Relaxed structures: Fm-3m NaBr(110) on P21/c As2S3(010)

2 cells of NaBr(110) on 1 of As2S3(010), with [1-10] along [100]; the film is strained by +2.3% and −2.6% in the plane and −0.4% along its normal. The learned potential PET-MAD placed the film on the substrate, for up to three pairs of terminations. DFT then relaxed up to 6 Å on each side of the interface, with the rest of the substrate held and the rest of the film rigid, and the same atoms of each slab alone.

The interface (16 As, 18 Br, 18 Na and 24 S atoms), relaxed in r2SCAN+rVV10:
76
Lattice="4.2578 0 0 -0.0884 11.4716 0 0 0 50.4" pbc="T T F"
S 0.158 4.653 7.149
S 0.107 9.723 7.054
As 1.598 11.314 7.73
As 1.663 3.079 7.83
S 2.47 7.175 8.054
S 0.378 1.438 8.776
As 3.75 8.818 9.032
As 3.77 5.612 9.09
S 2.23 10.385 9.678
S 2.284 4.006 9.804
S 2.025 7.484 11.861
S 2.08 1.14 12.041
As 0.55 5.888 12.591
As 0.57 2.692 12.715
S 3.926 10.07 12.858
S 1.842 4.334 13.694
As 2.655 8.428 13.838
As 2.724 0.152 13.961
S 4.164 6.875 14.512
S 4.198 1.748 14.691
S -0.028 9.724 16.666
S 0.005 4.596 16.846
As 1.446 11.32 17.396
As 1.515 3.043 17.52
S 2.328 7.137 17.663
S 0.243 1.402 18.499
As 3.599 8.779 18.642
As 3.619 5.584 18.766
S 2.09 10.332 19.316
S 2.145 3.988 19.496
S 1.902 7.474 21.546
S 1.957 1.098 21.668
As 0.442 5.859 22.25
As 0.46 2.666 22.317
S 3.821 10.035 22.567
S 1.761 4.301 23.247
As 2.533 8.409 23.527
As 2.603 0.149 23.616
S 4.017 6.804 24.212
S 4.058 1.765 24.315
Br 1.297 9.91 26.625
Br 1.36 4.183 26.805
Na 1.361 1.354 26.871
Na 1.305 7.003 26.856
Na 3.483 4.178 28.744
Na 3.428 9.911 28.69
Br 3.492 1.288 28.79
Br 3.442 7.066 28.787
Br 1.299 9.912 30.832
Na 1.365 1.307 30.887
Br 1.346 4.175 30.874
Na 1.319 7.044 30.883
Br 3.495 1.308 32.937
Na 3.473 4.176 32.937
Br 3.451 7.044 32.937
Na 3.429 9.912 32.937
Na 1.366 1.308 35.012
Br 1.344 4.176 35.012
Na 1.322 7.044 35.012
Br 1.3 9.912 35.012
Br 3.495 1.308 37.087
Na 3.473 4.176 37.087
Br 3.451 7.044 37.087
Na 3.429 9.912 37.087
Na 1.365 1.306 39.122
Na 1.32 7.042 39.122
Br 1.347 4.173 39.182
Br 1.302 9.909 39.182
Br 3.494 1.305 41.197
Br 3.45 7.041 41.197
Na 3.48 4.173 41.352
Na 3.436 9.909 41.352
Na 1.363 1.304 43.111
Na 1.319 7.04 43.111
Br 1.351 4.172 43.362
Br 1.307 9.908 43.362

The strained slab of Fm-3m NaBr(110) alone (18 Br and 18 Na atoms), relaxed in r2SCAN+rVV10:
36
Lattice="4.2578 0 0 -0.0884 11.4716 0 0 0 30.24" pbc="T T F"
Br 1.347 4.167 6.768
Br 1.306 9.905 6.773
Na 1.364 1.301 7.022
Na 1.321 7.036 7.019
Na 3.475 4.168 8.778
Na 3.432 9.905 8.783
Br 3.495 1.301 8.937
Br 3.452 7.036 8.935
Na 1.367 1.302 11.008
Br 1.347 4.17 10.952
Na 1.325 7.038 11.007
Br 1.303 9.904 10.954
Br 3.498 1.305 13.046
Na 3.476 4.173 13.046
Br 3.454 7.041 13.046
Na 3.431 9.909 13.046
Na 1.369 1.305 15.121
Br 1.347 4.173 15.121
Na 1.325 7.041 15.121
Br 1.303 9.909 15.121
Br 3.498 1.305 17.196
Na 3.476 4.173 17.196
Br 3.454 7.041 17.196
Na 3.431 9.909 17.196
Na 1.367 1.303 19.232
Na 1.323 7.039 19.232
Br 1.349 4.171 19.291
Br 1.305 9.906 19.291
Br 3.497 1.302 21.306
Br 3.453 7.038 21.306
Na 3.482 4.17 21.462
Na 3.438 9.906 21.462
Na 1.365 1.302 23.221
Na 1.321 7.038 23.221
Br 1.354 4.17 23.472
Br 1.31 9.905 23.472
